Relaxed structures: NaLaTe2

In NaLaTe2, every Te atom was replaced by S or Se. Each began in the structure of NaLaTe2, and the atoms and the lattice relaxed within its symmetry.

NaLaTe2 (R-3m), relaxed in PBEsol+D3(BJ) (GPAW):
{"group": "R-3m", "cell": {"a": 4.518, "c": 21.29}, "sites": [["La", "3b", 0, 0, 0.5], ["Na", "3a", 0, 0, 0], ["Te", "6c", 0, 0, 0.2505]]}

NaLaTe2 (R-3m), relaxed in r2SCAN+D3(BJ) (our DFT code):
{"group": "R-3m", "cell": {"a": 4.614, "c": 22.123}, "sites": [["La", "3b", 0, 0, 0.5], ["Na", "3a", 0, 0, 0], ["Te", "6c", 0, 0, 0.2488]]}

NaLaTe2 (R-3m), relaxed in MS0 (VASP):
{"group": "R-3m", "cell": {"a": 4.638, "c": 22.364}, "sites": [["La", "3b", 0, 0, 0.5], ["Na", "3a", 0, 0, 0], ["Te", "6c", 0, 0, 0.2476]]}

NaLaTe2 (R-3m), relaxed in HSE06 (our DFT code):
{"group": "R-3m", "cell": {"a": 4.63, "c": 22.478}, "sites": [["La", "3b", 0, 0, 0.5], ["Na", "3a", 0, 0, 0], ["Te", "6c", 0, 0, 0.2473]]}

NaLaTe2 (R-3m), relaxed in LDA (CP2K):
{"group": "R-3m", "cell": {"a": 4.545, "c": 21.854}, "sites": [["La", "3b", 0, 0, 0.5], ["Na", "3a", 0, 0, 0], ["Te", "6c", 0, 0, 0.2491]]}

NaLaS2 (R-3m), relaxed in r2SCAN (our DFT code):
{"group": "R-3m", "cell": {"a": 4.225, "c": 19.846}, "sites": [["La", "3b", 0, 0, 0.5], ["Na", "3a", 0, 0, 0], ["S", "6c", 0, 0, 0.2456]]}

NaLaS2 (R-3m), relaxed in PBEsol+D3(BJ) (GPAW):
{"group": "R-3m", "cell": {"a": 4.144, "c": 18.974}, "sites": [["La", "3b", 0, 0, 0.5], ["Na", "3a", 0, 0, 0], ["S", "6c", 0, 0, 0.2476]]}

NaLaS2 (R-3m), relaxed in MS0 (VASP):
{"group": "R-3m", "cell": {"a": 4.214, "c": 19.725}, "sites": [["La", "3b", 0, 0, 0.5], ["Na", "3a", 0, 0, 0], ["S", "6c", 0, 0, 0.2459]]}

NaLaS2 (R-3m), relaxed in HSE06 (our DFT code):
{"group": "R-3m", "cell": {"a": 4.216, "c": 19.936}, "sites": [["La", "3b", 0, 0, 0.5], ["Na", "3a", 0, 0, 0], ["S", "6c", 0, 0, 0.2449]]}

NaLaSe2 (R-3m), relaxed in PBEsol+D3(BJ) (GPAW):
{"group": "R-3m", "cell": {"a": 4.278, "c": 19.778}, "sites": [["La", "3b", 0, 0, 0.5], ["Na", "3a", 0, 0, 0], ["Se", "6c", 0, 0, 0.2489]]}

NaLaSe2 (R-3m), relaxed in r2SCAN+D3(BJ) (our DFT code):
{"group": "R-3m", "cell": {"a": 4.346, "c": 20.453}, "sites": [["La", "3b", 0, 0, 0.5], ["Na", "3a", 0, 0, 0], ["Se", "6c", 0, 0, 0.2476]]}

NaLaSe2 (R-3m), relaxed in MS0 (VASP):
{"group": "R-3m", "cell": {"a": 4.356, "c": 20.742}, "sites": [["La", "3b", 0, 0, 0.5], ["Na", "3a", 0, 0, 0], ["Se", "6c", 0, 0, 0.2466]]}

NaLaSe2 (R-3m), relaxed in LDA (CP2K):
{"group": "R-3m", "cell": {"a": 4.294, "c": 20.224}, "sites": [["La", "3b", 0, 0, 0.5], ["Na", "3a", 0, 0, 0], ["Se", "6c", 0, 0, 0.2477]]}
